Relaxed surfaces of SnRh3B (Pm-3m)

Miller indices refer to the conventional cell with roughly a = 4.2 Å. A slab's termination, or an adsorbate's site, needn't be the most stable one. Unless it was free, the lattice is the bulk crystal's, which may come from another functional.

A (100) slab with BRh2Sn2 beyond the crystal's formula (B3Rh8Sn4), relaxed in r2SCAN:
15
Lattice="4.1122 0 0 0 4.1122 0 0 0 26.6765" pbc="T T F"
Sn 0 0 7.448
B 2.056 2.056 8.947
Rh 2.056 0 9.337
Rh 0 2.056 9.337
Sn 0 0 11.33
Rh 2.056 2.056 11.289
Rh 2.056 0 13.338
Rh 0 2.056 13.338
B 2.056 2.056 13.338
Sn 0 0 15.346
Rh 2.056 2.056 15.387
Rh 2.056 0 17.34
Rh 0 2.056 17.34
B 2.056 2.056 17.729
Sn 0 0 19.229

A (100) slab with RhSn beyond the crystal's formula (B3Rh10Sn4), relaxed in r2SCAN:
17
Lattice="4.1122 0 0 0 4.1122 0 0 0 26.6765" pbc="T T F"
Rh 2.056 2.056 7.193
Sn 0 0 7.34
B 2.056 2.056 9.128
Rh 2.056 0 9.303
Rh 0 2.056 9.303
Sn 0 0 11.328
Rh 2.056 2.056 11.28
Rh 2.056 0 13.338
Rh 0 2.056 13.338
B 2.056 2.056 13.338
Sn 0 0 15.348
Rh 2.056 2.056 15.396
Rh 2.056 0 17.374
Rh 0 2.056 17.374
B 2.056 2.056 17.548
Sn 0 0 19.337
Rh 2.056 2.056 19.484
